Relaxed structures: Pm-3m AuZn(110) on Fm-3m Cu(110)

2 cells of AuZn(110) on 3 of Cu(110), with [1-10] along [1-1-2]; the film is strained by −1.6% and −1.6% in the plane and +1.9% along its normal. The learned potential PET-MAD placed the film on the substrate, for up to three pairs of terminations. DFT then relaxed up to 6 Å on each side of the interface, with the rest of the substrate held and the rest of the film rigid, and the same atoms of each slab alone.

The interface (12 Au, 30 Cu and 12 Zn atoms), relaxed in r2SCAN+rVV10:
54
Lattice="2.5239 3.5694 0 -5.0479 3.5694 0 0 0 38.4" pbc="T T F"
Cu -1.258 1.783 7.006
Cu -3.782 5.352 7.006
Cu -1.258 5.352 7.006
Cu -5.044 3.568 8.141
Cu -2.52 3.568 8.141
Cu 0.004 3.568 8.141
Cu -1.257 1.785 9.439
Cu -3.781 5.354 9.439
Cu -1.257 5.354 9.439
Cu -5.046 3.569 10.674
Cu -2.523 3.569 10.674
Cu 0.001 3.569 10.674
Cu -1.262 1.785 11.912
Cu 1.262 1.785 11.912
Cu -1.262 5.354 11.912
Cu -2.525 3.572 13.164
Cu 0.002 3.566 13.161
Cu -2.523 7.137 13.169
Cu -1.258 1.788 14.412
Cu -3.788 5.349 14.422
Cu -1.259 5.35 14.417
Cu -2.523 3.561 15.667
Cu 0.012 3.582 15.659
Cu -2.528 7.125 15.673
Cu -1.228 1.801 16.927
Cu -3.792 5.332 16.947
Cu -1.275 5.349 16.936
Cu -2.529 3.527 18.148
Cu 0.04 3.624 18.112
Cu -2.534 7.114 18.148
Zn -1.134 2.102 19.643
Au -1.267 5.166 19.826
Zn -3.803 4.235 20.133
Au 1.216 3.213 20.417
Au -2.367 3.173 22.022
Au 0.05 1.44 22.413
Zn -2.344 5.829 22.405
Zn -0.018 4.184 22.482
Zn -3.651 4.125 24.53
Zn -1.203 2.394 24.568
Au 1.374 3.255 24.628
Au -1.179 5.052 24.717
Au 0.094 1.473 26.881
Au -2.43 3.258 26.881
Zn 0.094 4.15 26.881
Zn -2.43 5.935 26.881
Zn -1.168 2.368 29.141
Au 1.355 3.257 29.106
Zn -3.692 4.152 29.141
Au -1.169 5.042 29.106
Au 0.093 1.472 31.371
Au -2.431 3.256 31.371
Zn 0.094 4.15 31.474
Zn -2.43 5.935 31.474

The strained slab of Pm-3m AuZn(110) alone (12 Au and 12 Zn atoms), relaxed in r2SCAN+rVV10:
24
Lattice="2.5239 3.5694 0 -5.0479 3.5694 0 0 0 25.6" pbc="T T F"
Zn -1.163 2.347 7.09
Zn -3.688 4.133 7.087
Au 1.361 3.24 7.154
Au -1.165 5.024 7.156
Au 0.1 1.46 9.444
Au -2.425 3.244 9.441
Zn 0.101 4.135 9.36
Zn -2.425 5.921 9.362
Zn -1.154 2.365 11.682
Au 1.37 3.257 11.658
Zn -3.677 4.149 11.682
Au -1.154 5.04 11.653
Au 0.109 1.474 13.922
Au -2.415 3.258 13.922
Zn 0.109 4.151 13.922
Zn -2.415 5.935 13.922
Au 1.37 3.257 16.147
Au -1.154 5.042 16.147
Zn -1.152 2.368 16.182
Zn -3.676 4.153 16.182
Au 0.109 1.472 18.412
Au -2.415 3.257 18.412
Zn 0.11 4.151 18.515
Zn -2.414 5.935 18.515
